Relaxed point defects in SrTe3O8 (P42/m)

Each is one defect in a periodic cell, named by the atoms that it adds and removes. Nearby atoms may have rearranged, and its site needn't be the most stable one. Unless it was free, the lattice is the bulk crystal's, which may come from another functional.

Ti in place of one Te atom (O32Sr4Te11Ti, charge -2), loosely relaxed in r2SCAN:
48
Lattice="0 6.8697 -6.7764 6.8697 0 -6.7764 -6.8697 0 -6.7764" pbc="T T T"
O -0.315 4.656 -16.934
O 1.687 6.065 -16.928
O -2.789 5.616 -15.645
Sr -0.04 6.832 -15.234
O -1.256 2.82 -14.923
O 1.261 4.051 -14.919
O 0.869 1.66 -13.55
Ti -0.013 3.432 -13.553
O -0.869 5.209 -13.556
Te -2.899 5.375 -13.555
Te 3.888 5.379 -13.553
O -4.628 6.528 -13.553
O 2.226 6.548 -13.552
O -1.259 2.826 -12.186
O 1.26 4.055 -12.187
Sr 0.041 0.03 -11.872
Sr -0.04 6.832 -11.874
O 2.789 1.259 -11.462
O -2.789 5.614 -11.464
O 4.046 5.607 -11.493
Te 1.495 3.872 -10.254
Te 3.435 0 -10.157
O -1.686 0.808 -10.179
O 0.315 2.216 -10.176
Te -1.492 3.004 -10.242
O -0.315 4.66 -10.172
O 1.688 6.068 -10.179
Te 5.378 3.001 -10.09
Te -5.375 3.869 -10.077
O -4.081 1.26 -8.866
O 2.823 1.266 -8.837
O -2.825 5.603 -8.838
O -1.248 2.822 -8.097
O 1.25 4.055 -8.097
O -2.245 0.345 -6.777
O 4.64 0.325 -6.778
Te -3.977 1.502 -6.775
Te 2.977 1.494 -6.778
O 0.832 1.67 -6.778
Te 0.004 3.439 -6.777
O -0.834 5.202 -6.776
O -1.248 2.819 -5.458
O 1.25 4.054 -5.457
O 2.824 1.27 -4.716
Te 3.435 0.005 -3.397
O -1.686 0.805 -3.376
O 0.315 2.213 -3.381
Sr 0.041 0.034 -1.681

Ti in place of one Te atom (O32Sr4Te11Ti), loosely relaxed in r2SCAN:
48
Lattice="0 6.8697 -6.7764 6.8697 0 -6.7764 -6.8697 0 -6.7764" pbc="T T T"
O 1.684 6.102 -16.972
O -0.3 4.684 -16.948
O -2.822 5.586 -15.632
O -1.215 2.803 -14.877
O 1.28 4.11 -14.876
O 0.897 1.73 -13.554
Te 0.046 3.444 -13.553
O -0.81 5.182 -13.551
Te -2.943 5.348 -13.553
Te 3.88 5.413 -13.553
O -4.743 6.381 -13.551
O 2.226 6.593 -13.552
O -1.213 2.799 -12.23
O 1.281 4.106 -12.229
Sr -0.06 0.066 -11.859
O 2.855 1.268 -11.591
O -2.819 5.589 -11.475
O 4.057 5.669 -11.483
Te 3.432 0.045 -10.203
O 0.33 2.251 -10.15
Te 5.395 3.027 -10.18
Te -5.368 3.906 -10.18
O -0.3 4.684 -10.16
Te -3.437 0.045 -10.126
O -1.684 0.857 -10.118
Te -1.475 3.027 -10.149
Te 1.502 3.907 -10.15
O 1.684 6.102 -10.137
O 2.842 1.326 -8.875
O -2.815 5.667 -8.848
O -4.017 1.266 -8.737
Sr 0.006 0.004 -8.469
O -1.267 2.859 -8.098
O 1.283 4.042 -8.1
O -2.31 0.298 -6.778
O 4.649 0.349 -6.778
Ti -4.052 1.158 -6.776
Te 2.988 1.52 -6.776
O 0.806 1.705 -6.779
Te 0.002 3.458 -6.776
O -0.808 5.209 -6.774
O -1.265 2.854 -5.455
O 1.285 4.038 -5.453
Sr 0.003 0.01 -5.085
O 2.844 1.328 -4.677
O -1.684 0.857 -3.431
O 0.331 2.25 -3.401
Sr -0.057 0.062 -1.693

Ti in place of one Te atom (O32Sr4Te11Ti, charge +2), loosely relaxed in r2SCAN:
48
Lattice="0 6.8697 -6.7764 6.8697 0 -6.7764 -6.8697 0 -6.7764" pbc="T T T"
O -0.259 4.628 -16.964
O 1.769 5.909 -17.002
O -2.618 5.623 -15.538
Sr 0.075 6.785 -15.283
O 1.429 4.135 -14.936
O -1.411 3.049 -14.507
O -2.625 3.482 -13.857
Ti 0.375 3.592 -13.611
Te -2.662 5.556 -13.563
O -4.473 6.425 -13.599
O 0.863 1.71 -13.539
O -0.757 5.24 -13.463
Te 3.904 5.371 -13.49
O 2.172 6.45 -13.533
O 1.287 4.105 -12.1
Sr 0.12 0.006 -11.836
Sr 0.122 6.819 -11.764
O -2.746 5.467 -11.596
O 2.745 1.157 -11.483
O 4.055 5.543 -11.413
O 0.245 2.248 -10.253
Te 5.381 3.053 -10.264
O -1.686 0.846 -10.183
Te -5.304 3.817 -10.175
Te -3.403 6.812 -10.176
Te -3.401 0.004 -10.12
Te 1.544 3.872 -10.13
O -0.282 4.657 -10.045
O 1.768 5.975 -9.981
Te -1.482 3.052 -9.922
O -2.735 5.539 -8.889
O 2.743 1.142 -8.848
O -3.98 1.3 -8.815
O 1.275 3.928 -8.058
O -1.365 2.858 -8.04
Te 2.856 1.396 -6.778
Te -3.91 1.479 -6.756
O 0.68 1.62 -6.768
O 4.613 0.31 -6.745
O -2.086 0.489 -6.718
Te 0.04 3.43 -6.729
O -0.779 5.163 -6.716
O -1.297 2.854 -5.419
O 1.324 3.932 -5.436
O 2.697 1.157 -4.667
O -1.715 0.818 -3.431
O 0.237 2.224 -3.184
Sr -0.05 0.004 -1.659

Ti in place of one Te atom (O32Sr4Te11Ti, charge +4), loosely relaxed in r2SCAN:
48
Lattice="0 6.8697 -6.7764 6.8697 0 -6.7764 -6.8697 0 -6.7764" pbc="T T T"
O -0.272 4.637 -16.977
O 1.75 6.004 -16.897
O -2.749 5.529 -15.511
Sr 0.014 6.754 -15.218
O 1.29 4.153 -14.908
O -1.572 2.75 -14.388
O -2.818 3.127 -13.799
Ti 0.262 3.508 -13.603
O -4.542 6.483 -13.581
O 0.892 1.695 -13.531
O -0.976 5.056 -13.461
Te 3.923 5.317 -13.506
Te -2.818 5.53 -13.545
O 2.195 6.423 -13.518
O 1.191 4.122 -12.15
Sr 0.116 0.002 -11.808
Sr 0.024 6.807 -11.846
O -2.835 5.455 -11.584
O 2.79 1.223 -11.441
O 4.081 5.566 -11.437
O 0.275 2.266 -10.272
Te 5.419 3.021 -10.323
Te 1.531 3.912 -10.203
O 1.757 6.084 -10.162
Te -3.397 6.828 -10.156
Te -3.381 0.016 -10.147
O -1.658 0.812 -10.121
Te -5.311 3.868 -10.115
O -0.288 4.686 -10.045
Te -1.439 3.053 -9.871
O -3.985 1.32 -8.87
O -2.769 5.536 -8.86
O 2.835 1.27 -8.74
O 1.336 4.102 -8.077
O -1.194 2.789 -8
O 4.616 0.317 -6.766
Te 2.937 1.317 -6.793
Te -3.921 1.519 -6.75
O 1.013 1.753 -6.776
O -2.131 0.428 -6.735
Te 0.157 3.542 -6.737
O -0.813 5.195 -6.721
O -1.122 2.764 -5.461
O 1.38 4.096 -5.426
O 2.906 1.376 -4.838
O -1.696 0.79 -3.435
O 0.271 2.228 -3.182
Sr 0.022 0.004 -1.688

Ti in place of one Te atom (O32Sr4Te11Ti, charge -1, atomic moments summing to 0.9 μB), loosely relaxed in r2SCAN:
48
Lattice="0 6.8697 -6.7764 6.8697 0 -6.7764 -6.8697 0 -6.7764" pbc="T T T"
O -0.328 4.665 -16.943
O 1.706 6.036 -16.945
O -2.777 5.626 -15.634
Sr -0.024 6.85 -15.243
O -1.254 2.827 -14.918
O 1.262 4.058 -14.928
Ti -0.01 3.43 -13.551
O -0.868 5.213 -13.572
Te -2.897 5.391 -13.561
O -4.63 6.509 -13.551
O 2.227 6.55 -13.552
O 0.87 1.656 -13.541
Te 3.894 5.381 -13.548
O -1.26 2.817 -12.178
O 1.259 4.043 -12.191
Sr 0.023 0.024 -11.863
Sr -0.028 6.844 -11.873
O 2.776 1.248 -11.473
O -2.768 5.614 -11.483
O 4.051 5.616 -11.482
O -1.706 0.836 -10.161
O 0.324 2.209 -10.164
Te -1.468 2.998 -10.221
Te 1.508 3.868 -10.249
O -0.31 4.651 -10.171
O 1.684 6.056 -10.171
Te -3.42 6.865 -10.161
Te 5.362 3.003 -10.091
Te -5.406 3.876 -10.102
O -4.103 1.259 -8.848
O 2.819 1.256 -8.849
O -2.808 5.597 -8.847
O -1.273 2.824 -8.104
O 1.254 4.052 -8.087
O 4.641 0.324 -6.778
O -2.241 0.363 -6.779
Te -3.976 1.484 -6.771
Te 2.974 1.493 -6.783
O 0.826 1.675 -6.782
Te 0.002 3.438 -6.777
O -0.826 5.198 -6.77
O -1.252 2.822 -5.464
O 1.276 4.051 -5.448
O 2.809 1.277 -4.707
Te 3.421 0.009 -3.394
O -1.683 0.817 -3.385
O 0.31 2.222 -3.383
Sr 0.029 0.022 -1.683

Ti in place of one Te atom (O32Sr4Te11Ti, charge +1, atomic moments summing to 0.9 μB), loosely relaxed in r2SCAN:
48
Lattice="0 6.8697 -6.7764 6.8697 0 -6.7764 -6.8697 0 -6.7764" pbc="T T T"
O -0.253 4.62 -16.933
O 1.745 5.964 -16.927
O -2.67 5.652 -15.587
Sr -0.054 6.716 -15.229
O 1.447 4.122 -14.93
O -1.151 2.771 -14.804
O -2.388 3.047 -14.112
Ti 0.396 3.612 -13.596
O -4.637 6.557 -13.577
O -0.875 5.08 -13.483
Te -2.871 5.372 -13.543
Te 3.903 5.38 -13.488
O 2.181 6.477 -13.528
O 0.833 1.791 -13.423
O 1.27 4.211 -12.089
Sr 0.152 0.01 -11.818
Sr 0.005 6.739 -11.805
O 2.773 1.199 -11.432
O -2.744 5.55 -11.441
O 4.051 5.594 -11.426
O 0.267 2.295 -10.289
O -1.663 0.876 -10.168
Te 5.393 3.014 -10.244
Te -5.297 3.841 -10.184
Te -3.4 0.033 -10.124
Te 1.547 3.934 -10.135
Te -3.399 6.824 -10.133
O -0.287 4.689 -10.008
O 1.733 6.047 -10.016
Te -1.466 3.056 -9.93
O 2.772 1.191 -8.813
O -3.977 1.335 -8.821
O -2.743 5.577 -8.807
O 1.293 3.929 -8.05
O -1.351 2.838 -8.047
Te 2.888 1.425 -6.788
O 0.683 1.629 -6.764
O -2.188 0.332 -6.7
O 4.604 0.334 -6.737
Te -3.89 1.47 -6.712
Te 0.032 3.44 -6.728
O -0.775 5.184 -6.737
O -1.299 2.858 -5.445
O 1.313 3.998 -5.44
O 2.775 1.242 -4.68
O -1.691 0.84 -3.381
O 0.304 2.22 -3.317
Sr 0.005 0.115 -1.617

Ti in place of one Te atom (O32Sr4Te11Ti, charge +3, atomic moments summing to 0.9 μB), loosely relaxed in r2SCAN:
48
Lattice="0 6.8697 -6.7764 6.8697 0 -6.7764 -6.8697 0 -6.7764" pbc="T T T"
O -0.271 4.639 -16.981
O 1.738 6.019 -16.895
O -2.749 5.605 -15.583
Sr -0.038 6.741 -15.22
O 1.291 4.172 -14.908
O -1.51 2.636 -14.457
Ti 0.25 3.547 -13.607
O -4.632 6.58 -13.574
O 0.852 1.759 -13.5
O -0.995 5.057 -13.485
Te 3.928 5.291 -13.507
Te -2.91 5.481 -13.548
O 2.205 6.394 -13.521
O 1.179 4.165 -12.145
Sr -0.034 6.779 -11.852
Sr 0.118 0.008 -11.822
O -2.789 5.553 -11.497
O 4.073 5.571 -11.455
O 2.803 1.259 -11.42
O 0.283 2.289 -10.298
Te 5.42 3.007 -10.306
Te -3.381 0.026 -10.157
O -1.655 0.846 -10.16
Te 1.541 3.941 -10.213
O 1.738 6.104 -10.173
Te -5.305 3.89 -10.114
Te -3.393 6.833 -10.147
O -0.282 4.695 -10.015
Te -1.434 3.051 -9.874
O -3.987 1.349 -8.893
O -2.776 5.538 -8.834
O 2.831 1.25 -8.744
O 1.358 4.078 -8.068
O -1.172 2.754 -8.007
O 4.145 2.952 -7
O 4.638 0.266 -6.763
Te 2.974 1.279 -6.801
O 1.03 1.731 -6.772
O -2.197 0.396 -6.739
Te -3.93 1.527 -6.737
Te 0.17 3.516 -6.731
O -0.788 5.165 -6.725
O -1.105 2.735 -5.453
O 1.391 4.09 -5.421
O 2.913 1.371 -4.848
O -1.686 0.816 -3.395
O 0.288 2.24 -3.178
Sr 0.027 0.041 -1.659

Ti in place of one Te atom (O32Sr4Te11Ti, charge -3, atomic moments summing to 0.9 μB), loosely relaxed in r2SCAN:
48
Lattice="0 6.8697 -6.7764 6.8697 0 -6.7764 -6.8697 0 -6.7764" pbc="T T T"
Sr -0.111 6.778 -18.639
O 1.631 6.098 -16.989
O -0.321 4.67 -16.913
O -2.833 5.547 -15.64
O 1.454 4.15 -14.958
O 0.893 1.367 -13.556
Te 0.047 3.44 -13.56
Te -2.893 5.308 -13.557
Te 3.828 5.364 -13.556
O -0.706 5.282 -13.543
O -4.66 6.213 -13.547
O 2.236 6.576 -13.549
O 1.458 4.094 -12.165
O -1.452 2.851 -12.145
O 2.889 1.334 -11.603
O -2.807 5.557 -11.477
O 4.062 5.66 -11.519
O 0.326 2.253 -10.249
Te -1.525 2.999 -10.208
Te 1.511 3.904 -10.21
O -0.319 4.662 -10.218
O 1.625 6.099 -10.155
Te -3.456 0.046 -10.112
O -1.655 0.857 -10.15
Te 5.337 3.007 -10.121
Te -5.358 3.911 -10.128
O 2.799 1.306 -8.847
O -2.811 5.648 -8.818
O -3.998 1.328 -8.731
Sr -0.002 0.071 -8.472
Sr -0.086 6.743 -8.469
O 5.367 2.894 -8.19
O -1.201 2.73 -8.097
O 1.207 4.052 -8.112
O -2.315 0.258 -6.789
O 4.651 0.315 -6.786
Ti -4.125 1.113 -6.777
Te 3.022 1.52 -6.782
O 0.889 1.676 -6.796
Te 0.001 3.399 -6.78
O -0.882 5.126 -6.764
O -1.177 2.695 -5.461
O 1.226 4.02 -5.453
Sr -0.035 0.113 -5.091
O 2.814 1.319 -4.711
Te -3.449 0.044 -3.448
O -1.654 0.861 -3.379
O 0.319 2.264 -3.278
